Relaxed structures: Li2GaPTe

The outermost plane of Li on both faces of a (110) film of Li2GaPTe was replaced by Na, Cu or Ag. The film has 20 atoms in its cell. They relaxed, at the in-plane lattice that an earlier step gave it.

A (110) film of Li2GaPTe, about 10 Å thick (on the ordered crystal's own axes), relaxed in PBEsol (VASP):
20
Lattice="7.684 0 0 0 5.0446 0 0 0 20.5708" pbc="T T F"
Te 0 2.522 6.374
Li 1.394 0 6.495
P 3.842 0 6.51
Li 6.29 0 6.495
Ga 3.842 2.522 6.814
Ga 3.842 0 8.866
Li 1.387 2.522 8.86
Li 6.297 2.522 8.86
Te 0 0 9.141
P 3.842 2.522 9.215
P 3.842 0 11.355
Te 0 2.522 11.43
Li 1.387 0 11.711
Li 6.297 0 11.711
Ga 3.842 2.522 11.705
Ga 3.842 0 13.757
Li 1.394 2.522 14.076
P 3.842 2.522 14.06
Li 6.29 2.522 14.076
Te 0 0 14.197

A (110) film of Li2GaPTe, about 10 Å thick (on the ordered crystal's own axes), relaxed in PBE (SIESTA):
20
Lattice="7.684 0 0 0 5.0446 0 0 0 20.5708" pbc="T T F"
Te 0 2.522 6.216
Li 1.4 0 6.401
P 3.842 0 6.397
Li 6.284 0 6.401
Ga 3.842 2.522 6.725
Ga 3.842 0 8.812
Li 1.394 2.522 8.786
Li 6.29 2.522 8.786
Te 0 0 9.083
P 3.842 2.522 9.179
P 3.842 0 11.392
Te 0 2.522 11.488
Li 1.394 0 11.785
Li 6.29 0 11.785
Ga 3.842 2.522 11.759
Ga 3.842 0 13.846
Li 1.4 2.522 14.17
P 3.842 2.522 14.174
Li 6.284 2.522 14.17
Te 0 0 14.355

A (110) film of Li2GaPTe, about 10 Å thick (on the ordered crystal's own axes), with Na for the outermost Li, relaxed in PBEsol (VASP):
20
Lattice="7.684 0 0 0 5.0446 0 0 0 20.8098" pbc="T T F"
Na 1.484 0 5.591
Na 6.2 0 5.591
Te 0 2.522 6.272
P 3.842 0 6.683
Ga 3.842 2.522 6.914
Li 1.457 2.522 8.671
Li 6.227 2.522 8.671
Ga 3.842 0 9.038
P 3.842 2.522 9.298
Te 0 0 9.716
Te 0 2.522 11.094
P 3.842 0 11.512
Ga 3.842 2.522 11.772
Li 1.457 0 12.139
Li 6.227 0 12.139
Ga 3.842 0 13.896
P 3.842 2.522 14.127
Te 0 0 14.538
Na 1.484 2.522 15.218
Na 6.2 2.522 15.218

A (110) film of Li2GaPTe, about 10 Å thick (on the ordered crystal's own axes), with Na for the outermost Li, relaxed in PBE (SIESTA):
20
Lattice="7.684 0 0 0 5.0446 0 0 0 20.8098" pbc="T T F"
Na 1.488 0 5.484
Na 6.196 0 5.484
Te 0 2.522 6.177
P 3.842 0 6.595
Ga 3.842 2.522 6.841
Li 1.459 2.522 8.637
Li 6.225 2.522 8.637
Ga 3.842 0 9.007
P 3.842 2.522 9.267
Te 0 0 9.672
Te 0 2.522 11.138
P 3.842 0 11.542
Ga 3.842 2.522 11.803
Li 1.459 0 12.173
Li 6.225 0 12.173
Ga 3.842 0 13.969
P 3.842 2.522 14.215
Te 0 0 14.632
Na 1.488 2.522 15.325
Na 6.196 2.522 15.325

A (110) film of Li2GaPTe, about 10 Å thick (on the ordered crystal's own axes), with Cu for the outermost Li, relaxed in PBEsol (VASP):
20
Lattice="7.684 0 0 0 5.0446 0 0 0 20.8098" pbc="T T F"
P 3.842 0 6.49
Te 0 2.522 6.523
Ga 3.842 2.522 6.911
Cu 1.634 0 7.075
Cu 6.05 0 7.075
Li 1.42 2.522 8.917
Li 6.264 2.522 8.917
Ga 3.842 0 8.96
Te 0 0 9.083
P 3.842 2.522 9.315
P 3.842 0 11.494
Te 0 2.522 11.727
Li 1.42 0 11.893
Li 6.264 0 11.893
Ga 3.842 2.522 11.85
Cu 1.634 2.522 13.734
Cu 6.05 2.522 13.734
Ga 3.842 0 13.899
Te 0 0 14.287
P 3.842 2.522 14.32

A (110) film of Li2GaPTe, about 10 Å thick (on the ordered crystal's own axes), with Cu for the outermost Li, relaxed in PBE (SIESTA):
20
Lattice="7.684 0 0 0 5.0446 0 0 0 20.8098" pbc="T T F"
Te 0 2.522 6.297
P 3.842 0 6.41
Ga 3.842 2.522 6.811
Cu 1.539 0 6.87
Cu 6.145 0 6.87
Li 1.423 2.522 8.761
Li 6.261 2.522 8.761
Ga 3.842 0 8.921
Te 0 0 9.076
P 3.842 2.522 9.275
P 3.842 0 11.535
Te 0 2.522 11.734
Ga 3.842 2.522 11.888
Li 1.423 0 12.048
Li 6.261 0 12.048
Cu 1.539 2.522 13.94
Cu 6.145 2.522 13.94
Ga 3.842 0 13.999
P 3.842 2.522 14.4
Te 0 0 14.513

A (110) film of Li2GaPTe, about 10 Å thick (on the ordered crystal's own axes), with Ag for the outermost Li, relaxed in PBEsol (VASP):
20
Lattice="7.684 0 0 0 5.0446 0 0 0 20.8098" pbc="T T F"
P 3.842 0 6.518
Te 0 2.522 6.458
Ag 1.416 0 6.67
Ag 6.268 0 6.67
Ga 3.842 2.522 6.893
Li 1.409 2.522 8.923
Li 6.275 2.522 8.923
Ga 3.842 0 8.97
Te 0 0 9.207
P 3.842 2.522 9.297
P 3.842 0 11.513
Te 0 2.522 11.603
Ga 3.842 2.522 11.84
Li 1.409 0 11.887
Li 6.275 0 11.887
Ga 3.842 0 13.917
Ag 1.416 2.522 14.14
Ag 6.268 2.522 14.14
P 3.842 2.522 14.292
Te 0 0 14.352

A (110) film of Li2GaPTe, about 10 Å thick (on the ordered crystal's own axes), with Ag for the outermost Li, relaxed in PBE (SIESTA):
20
Lattice="7.684 0 0 0 5.0446 0 0 0 20.8098" pbc="T T F"
Te 0 2.522 6.128
P 3.842 0 6.393
Ag 1.423 0 6.591
Ag 6.261 0 6.591
Ga 3.842 2.522 6.78
Li 1.411 2.522 8.708
Li 6.273 2.522 8.708
Ga 3.842 0 8.922
Te 0 0 9.176
P 3.842 2.522 9.249
P 3.842 0 11.561
Te 0 2.522 11.634
Ga 3.842 2.522 11.887
Li 1.411 0 12.102
Li 6.273 0 12.102
Ga 3.842 0 14.029
Ag 1.423 2.522 14.219
Ag 6.261 2.522 14.219
P 3.842 2.522 14.417
Te 0 0 14.682
